Relaxed structures from a DFT study of the aqueous cleavage of the Si-O bond of Si(OH)3-OSi(OH)3 (a cluster model of SiO2) by OH⁻; 4 further explicit waters

They can include metastable forms and fragments. Learned potentials proposed many of the starting structures.

The reactants' complex (15 H, 12 O and 2 Si atoms, charge -1, singlet), relaxed in B3LYP-D4 in a continuum of water:
29
pbc="F F F"
O -1.526 -1.164 2.295
Si -0.805 -1.997 1.086
O -1.235 -3.572 1.176
O 0.825 -1.998 1.255
O -1.247 -1.38 -0.353
Si -0.911 -0.182 -1.448
O 0.098 -0.844 -2.575
O -0.341 1.12 -0.733
O -2.313 0.179 -2.242
O 2.353 -1.549 -1.126
O -0.96 3.563 -1.592
O 1.784 0.328 2.2
O 2.273 1.135 -0.39
O -0.789 1.396 1.831
H -1.389 -0.183 2.247
H -2.117 -3.83 0.87
H 1.897 -1.877 -0.323
H 0.945 -1.182 -2.193
H 1.285 1.209 -0.575
H -2.752 -0.534 -2.729
H 2.528 -0.604 -0.912
H -1.877 3.518 -1.9
H -0.749 2.634 -1.289
H 1.224 -1.176 1.663
H 0.938 0.815 2.302
H 2.687 1.933 -0.749
H 2.13 0.676 1.345
H -1.292 2.199 2.03
H -0.665 1.367 0.828

The products' complex (15 H, 12 O and 2 Si atoms, charge -1, singlet), relaxed in B3LYP-D4 in a continuum of water:
29
pbc="F F F"
O -0.265 0.736 1.897
Si 0.892 1.689 1.167
O 0.096 2.755 0.188
O 1.6 2.601 2.359
O 2.01 0.828 0.436
Si 0.763 -2.367 0.539
O 0.834 -4.001 0.648
O 0.187 -1.924 -0.943
O 2.227 -1.699 0.779
O -0.312 -1.959 1.702
O 1.544 0.132 -2.022
O -0.796 1.606 -2.137
O -2.81 0.9 1.057
O -2.214 -0.607 -1.149
H -1.209 0.894 1.625
H -0.277 2.383 -0.651
H 1.005 3.083 2.952
H 1.313 -4.486 -0.041
H 0.721 -1.248 -1.443
H 2.216 -0.676 0.694
H -0.332 -0.982 1.874
H 1.816 0.474 -1.105
H 2.356 0.031 -2.54
H -1.408 0.886 -1.867
H 0.05 1.132 -2.301
H -3.052 1.779 0.727
H -2.681 0.349 0.247
H -2.864 -1.134 -1.638
H -1.412 -1.178 -1.054

An intermediate (15 H, 12 O and 2 Si atoms, charge -1, singlet), relaxed in B3LYP-D4 in a continuum of water:
29
pbc="F F F"
O -0.193 2.379 1.765
Si 0.289 1.663 0.38
O 1.667 0.806 0.704
O 0.588 2.888 -0.661
O -0.832 0.664 -0.217
Si -1.416 -0.899 -0.36
O -2.771 -1.093 -1.355
O -2.433 -0.653 1.082
O -0.623 -2.165 0.457
O -0.385 -1.266 -1.776
O -1.234 0.379 3.248
O 1.943 1.943 -2.834
O 0.993 -1.256 2.555
O 2.121 -0.516 -1.626
H -0.604 1.747 2.416
H 1.993 0.262 -0.056
H -0.707 -0.845 -2.584
H -3.597 -0.903 -0.888
H -2.862 -1.468 1.381
H -0.004 -2.642 -0.115
H 1.187 -0.888 -1.715
H -0.433 -0.188 3.258
H -1.748 0.002 2.479
H 2.081 1.013 -2.53
H 1.054 2.631 -1.498
H 1.393 -0.531 2.031
H 0.406 -1.689 1.894
H 2.734 -1.244 -1.806
H 1.395 1.869 -3.63
